Relaxed structures: Al0.1875Ga0.8125P/In0.0625Al0.9375P on Al0.3125Ga0.6875P(001)

Each layer is strained to the substrate's lattice, and an alloy is one quasirandom cell.

Bulk Al0.1875Ga0.8125P, strained in its (001) plane (Al0.1875Ga0.8125P), relaxed in r2SCAN+rVV10:
{"group": "Pmm2", "cell": {"a": 7.699, "b": 7.699, "c": 10.881}, "sites": [["Al", "1a", 0, 0, 0.5622], ["Al", "1b", 0, 0.5, 0.0625], ["Al", "1b", 0, 0.5, 0.5622], ["Ga", "1a", 0, 0, 0.0624], ["Ga", "1c", 0.5, 0, 0.0625], ["Ga", "1c", 0.5, 0, 0.5627], ["Ga", "1d", 0.5, 0.5, 0.0626], ["Ga", "1d", 0.5, 0.5, 0.5627], ["Ga", "4i", 0.2505, 0.2499, 0.3123], ["Ga", "4i", 0.2506, 0.2498, 0.8127], ["P", "2e", 0.2501, 0, 0.6875], ["P", "2e", 0.2502, 0, 0.1873], ["P", "2f", 0.25, 0.5, 0.6876], ["P", "2f", 0.2502, 0.5, 0.1874], ["P", "2g", 0, 0.2499, 0.9374], ["P", "2g", 0, 0.25, 0.4373], ["P", "2h", 0.5, 0.2498, 0.4377], ["P", "2h", 0.5, 0.25, 0.9378]]}

Bulk In0.0625Al0.9375P, strained in its (001) plane (In0.0625Al0.9375P), relaxed in r2SCAN+rVV10:
{"group": "P-4m2", "cell": {"a": 7.699, "c": 11.065}, "sites": [["Al", "1b", 0.5, 0.5, 0], ["Al", "1c", 0.5, 0.5, 0.5], ["Al", "1d", 0, 0, 0.5], ["Al", "2g", 0, 0.5, 0.4998], ["Al", "2g", 0, 0.5, 0.9997], ["Al", "8l", 0.2517, 0.2523, 0.2522], ["In", "1a", 0, 0, 0], ["P", "4j", 0, 0.2501, 0.3751], ["P", "4j", 0, 0.2626, 0.8671], ["P", "4k", 0.2498, 0.5, 0.1249], ["P", "4k", 0.2514, 0.5, 0.6229]]}

A superlattice of the two layers (26 Al, 20 Ga, 2 In and 48 P atoms), relaxed in r2SCAN:
96
Lattice="7.699 0 0 0 7.699 0 0 0 32.9184" pbc="T T T"
Al 0 0 0.655
Ga 3.85 0 0.668
Ga 0 3.849 0.67
Ga 3.849 3.849 0.703
P 1.923 0 2.024
P 5.776 0 2.024
P 1.919 3.849 2.04
P 5.78 3.849 2.04
Ga 1.925 1.922 3.39
Ga 5.774 1.922 3.39
Ga 1.925 5.777 3.39
Ga 5.774 5.777 3.39
P 0 1.923 4.751
P 3.85 1.925 4.751
P 0 5.776 4.751
P 3.849 5.774 4.751
Al 0 0 6.107
Ga 3.849 0 6.113
Al 0 3.849 6.107
Ga 3.849 3.849 6.113
P 1.922 0 7.468
P 5.777 0 7.468
P 1.924 3.849 7.471
P 5.775 3.849 7.471
Ga 1.925 1.923 8.83
Ga 5.774 1.923 8.83
Ga 1.925 5.776 8.83
Ga 5.774 5.776 8.83
P 0 1.921 10.196
P 3.849 1.916 10.184
P 0 5.778 10.196
P 3.849 5.783 10.184
Ga 3.849 3.849 11.517
Al 0 0 11.565
Ga 3.849 0 11.557
Ga 0 3.849 11.551
P 1.929 0 12.926
P 5.77 0 12.926
P 1.946 3.849 12.887
P 5.753 3.849 12.887
Ga 1.947 1.943 14.266
Ga 5.752 1.943 14.266
Ga 1.947 5.756 14.266
Ga 5.752 5.756 14.266
P 0 2.022 15.576
P 0 5.677 15.576
P 3.85 1.927 15.671
P 3.849 5.772 15.671
In 0 0 17.038
Al 3.849 0 17.045
Al 0 3.849 17.037
Al 3.849 3.849 17.046
P 1.922 3.849 18.421
P 5.777 3.849 18.421
P 2.021 0 18.509
P 5.678 0 18.509
Al 1.938 1.942 19.826
Al 5.761 1.942 19.826
Al 1.938 5.757 19.826
Al 5.761 5.757 19.826
P 0 1.926 21.183
P 3.849 1.936 21.204
P 0 5.773 21.183
P 3.849 5.763 21.204
Al 0 0 22.56
Al 3.849 0 22.562
Al 0 3.849 22.559
Al 3.849 3.849 22.562
P 1.925 0 23.938
P 5.774 0 23.938
P 1.935 3.849 23.92
P 5.764 3.849 23.92
Al 1.941 1.937 25.297
Al 5.758 1.937 25.297
Al 1.941 5.762 25.297
Al 5.758 5.762 25.297
P 0 2.019 26.615
P 0 5.68 26.615
P 3.849 1.922 26.7
P 3.849 5.777 26.7
In 0 0 28.09
Al 3.849 0 28.085
Al 0 3.85 28.076
Al 3.849 3.849 28.075
P 1.926 3.849 29.454
P 5.773 3.849 29.454
P 2.026 0 29.556
P 5.673 0 29.556
Al 1.942 1.948 30.865
Al 5.757 1.948 30.865
Al 1.942 5.751 30.865
Al 5.757 5.751 30.865
P 0 1.929 32.21
P 3.849 1.947 32.245
P 0 5.77 32.21
P 3.849 5.752 32.245
